Relaxed surfaces of DyFe2Al (P-3m1)

Miller indices refer to the conventional cell with roughly a = 5.3 Å, c = 16.2 Å. A slab's termination, or an adsorbate's site, needn't be the most stable one. Unless it was free, the lattice is the bulk crystal's, which may come from another functional.

A (10-10) slab (18 Al, 18 Dy and 36 Fe atoms, net moment 84.4 μB), relaxed in r2SCAN:
72
Lattice="5.3009 0 0 0 16.4654 0 0 0 27.5819" pbc="T T F"
Dy 0 15.867 7.42
Al 2.65 14.116 7.507
Dy 0 8.568 7.688
Fe 0 4.33 7.846
Fe 2.65 10.243 7.92
Dy 0 12.151 7.876
Al 1.325 2.157 8.218
Al 3.976 2.157 8.218
Fe 1.312 6.15 8.718
Fe 3.989 6.15 8.718
Fe 2.65 -0.001 9.03
Fe 2.65 4.212 9.127
Fe 2.65 8.21 9.313
Fe 2.65 12.178 9.31
Al 1.324 14.311 9.835
Al 3.977 14.311 9.835
Fe 1.289 10.263 9.934
Fe 4.012 10.263 9.934
Dy 0 0.56 10.579
Al 2.65 2.175 10.627
Fe 0 12.192 10.74
Dy 0 4.236 10.775
Fe 2.65 6.121 10.808
Dy 0 7.651 10.834
Al 0 14.301 12.212
Dy 2.65 15.898 12.228
Fe 2.65 4.231 12.289
Dy 2.65 8.823 12.278
Fe 0 10.332 12.285
Dy 2.65 12.239 12.265
Al 1.32 2.153 13.001
Al 3.98 2.153 13.001
Fe 1.327 6.122 13.095
Fe 3.974 6.122 13.095
Fe 0 0 13.791
Fe 0 4.226 13.814
Fe 0 8.233 13.791
Fe 0 12.239 13.767
Fe 1.327 10.344 14.487
Fe 3.974 10.344 14.487
Al 1.32 14.312 14.581
Al 3.98 14.312 14.581
Dy 2.65 4.226 15.317
Fe 0 6.133 15.297
Dy 2.65 7.643 15.304
Fe 2.65 12.234 15.293
Dy 2.65 0.568 15.354
Al 0 2.165 15.37
Dy 0 8.815 16.748
Fe 0 4.274 16.841
Fe 2.65 10.344 16.774
Dy 0 12.23 16.807
Al 2.65 14.291 16.955
Dy 0 15.906 17.003
Fe 1.289 6.202 17.648
Fe 4.012 6.202 17.648
Al 1.324 2.154 17.746
Al 3.977 2.154 17.746
Fe 2.65 4.287 18.272
Fe 2.65 8.255 18.269
Fe 2.65 12.253 18.455
Fe 2.65 0.001 18.552
Fe 1.312 10.316 18.864
Fe 3.989 10.316 18.864
Al 1.325 14.309 19.364
Al 3.976 14.309 19.364
Dy 0 4.315 19.706
Fe 2.65 6.223 19.662
Fe 0 12.135 19.736
Dy 0 7.897 19.894
Al 2.65 2.349 20.075
Dy 0 0.598 20.162

A (01-11) slab (18 Al, 18 Dy and 36 Fe atoms, net moment 83.1 μB), relaxed in r2SCAN with the first 26 atoms held:
72
Lattice="5.3009 0 0 -2.6504 17.0934 0 0 0 28.4094" pbc="T T F"
Fe 2.65 7.588 11.895
Fe 2.65 1.233 12.092
Fe 0 11.971 12.289
Dy 0 5.748 12.422
Dy 2.65 10.533 12.676
Al 2.65 3.774 12.96
Fe 0 14.181 13.248
Dy 0 2.156 13.423
Al -1.315 16.397 13.418
Al 1.315 16.397 13.418
Fe 2.65 6.201 13.884
Fe 1.314 8.21 14.125
Fe 3.987 8.21 14.125
Fe 0 10.396 14.303
Fe -1.314 12.582 14.481
Fe 1.314 12.582 14.481
Fe 2.65 14.591 14.722
Dy 2.65 1.543 15.183
Al 1.315 4.395 15.188
Al 3.986 4.395 15.188
Fe 0 6.611 15.358
Al 2.65 17.018 15.646
Dy 2.65 10.259 15.93
Dy 0 15.044 16.184
Fe 0 8.821 16.317
Fe 0 2.466 16.514
Fe 0 0.04 7.983
Fe 2.65 10.741 8.159
Al 0 2.649 8.308
Dy 2.65 4.724 8.267
Dy 0 9.227 8.313
Dy 2.65 0.914 8.753
Al -1.328 15.112 8.818
Al 1.328 15.112 8.818
Fe 2.65 12.942 9.089
Fe 0 4.983 9.578
Fe 1.315 6.984 9.847
Fe 3.986 6.984 9.847
Fe 2.65 9.135 9.93
Fe -1.304 11.268 10.118
Fe 1.304 11.268 10.118
Fe 0 13.349 10.204
Dy 0 0.262 10.718
Al 1.325 3.104 10.694
Al 3.976 3.104 10.694
Fe 2.65 5.346 10.952
Al 0 15.772 11.131
Dy 0 9.002 11.546
Dy 2.65 13.826 11.788
Fe 2.65 13.198 16.651
Dy 2.65 6.957 16.816
Dy 0 11.786 17.049
Al 0 4.979 17.495
Fe 2.65 15.429 17.627
Al 1.325 0.585 17.906
Al 3.976 0.585 17.906
Dy 2.65 3.427 17.951
Fe 0 7.487 18.375
Fe -1.303 9.531 18.483
Fe 1.303 9.531 18.483
Fe 2.65 11.659 18.652
Fe -1.326 13.795 18.734
Fe 1.326 13.795 18.734
Fe 0 15.78 19.023
Fe 2.65 7.858 19.524
Al 1.328 5.704 19.735
Al 3.973 5.704 19.735
Dy 0 2.777 19.829
Al 2.65 0.989 20.23
Dy 0 11.57 20.276
Dy 2.65 16.057 20.304
Fe 2.65 10.068 20.439

A (0001) slab (6 Al, 6 Dy and 12 Fe atoms, net moment 27.6 μB), relaxed in r2SCAN with the first 10 atoms held:
24
Lattice="5.3009 0 0 -2.6504 4.5907 0 0 0 29.7595" pbc="T T F"
Dy 2.65 1.53 12.211
Fe 0 1.517 13.7
Fe -1.336 3.832 13.7
Fe 1.336 3.832 13.7
Fe 0 0 15.571
Dy 2.65 1.53 15.614
Fe 0 3.06 15.571
Al 0 1.518 17.66
Al -1.335 3.831 17.66
Al 1.335 3.831 17.66
Fe 0 0 7.704
Fe 2.65 1.53 7.773
Dy 0 3.06 7.857
Fe 1.306 0.754 9.55
Fe 3.995 0.754 9.55
Fe 2.65 3.082 9.55
Dy 0 3.06 11.12
Fe 0 0 11.64
Dy 2.65 1.53 19.3
Fe 0 0 19.797
Dy 0 3.06 20.552
Al 1.319 0.761 22.057
Al 3.982 0.761 22.057
Al 2.65 3.068 22.057

A (10-11) slab (18 Al, 18 Dy and 36 Fe atoms, net moment 83 μB), relaxed in r2SCAN with the first 24 atoms held:
72
Lattice="5.3009 0 0 2.6504 17.0934 0 0 0 28.0343" pbc="T T F"
Fe 1.314 3.686 12.13
Fe 3.987 3.686 12.13
Dy 2.65 6.424 12.092
Fe 5.301 1.679 12.358
Fe 5.301 7.854 12.504
Dy 5.301 14.729 12.819
Dy 2.65 9.701 13.006
Al 2.65 16.353 13.26
Fe 5.301 5.464 13.413
Al 5.301 11.669 13.567
Dy 2.65 1.227 13.82
Dy 2.65 13.294 14.007
Fe 5.301 3.075 14.322
Fe 5.301 9.25 14.469
Dy 2.65 4.505 14.734
Fe 1.314 7.243 14.697
Fe 3.987 7.243 14.697
Fe 5.301 0.858 15.306
Al 3.986 15.732 15.488
Al 6.616 15.732 15.488
Fe 5.301 13.395 15.624
Al 3.986 11.057 15.761
Al 6.616 11.057 15.761
Fe 2.65 8.838 15.942
Dy 5.301 7.569 7.653
Fe 1.36 4.866 7.986
Fe 3.941 4.866 7.986
Fe 2.65 2.86 8.212
Fe 2.65 9.04 8.279
Dy 2.65 15.961 8.318
Al 2.65 0.415 8.665
Dy 5.301 10.869 8.787
Al 2.65 12.88 8.975
Fe 2.65 6.694 9.071
Dy 5.301 2.435 9.473
Dy 5.301 14.483 9.466
Fe 2.65 4.344 10.029
Fe 2.65 10.488 10.143
Fe 4.012 8.478 10.245
Fe 6.59 8.478 10.245
Dy 5.301 5.742 10.378
Fe 2.65 2.069 10.891
Al 3.975 16.925 10.977
Al 6.627 16.925 10.977
Fe 2.65 14.666 11.097
Al 3.963 12.35 11.298
Al 6.639 12.35 11.298
Fe 5.301 10.085 11.543
Dy 5.301 5.163 16.47
Fe 1.288 2.457 16.606
Fe 4.013 2.457 16.606
Fe 2.65 0.421 16.812
Fe 2.65 6.634 16.884
Dy 2.65 13.485 17.315
Dy 5.301 8.47 17.395
Fe 2.65 4.251 17.747
Al 5.301 15.019 17.687
Al 2.65 10.398 18.024
Dy 5.301 0.007 18.193
Fe 2.65 1.955 18.598
Dy 5.301 12.012 18.636
Fe 1.308 6.031 18.897
Fe 3.993 6.031 18.897
Fe 2.65 8.016 18.973
Dy 5.301 3.365 19.293
Fe 5.301 16.787 19.441
Fe 2.65 12.126 19.958
Al 3.963 14.525 20
Al 6.639 14.525 20
Fe 5.301 7.614 20.159
Al 3.963 9.801 20.335
Al 6.639 9.801 20.335
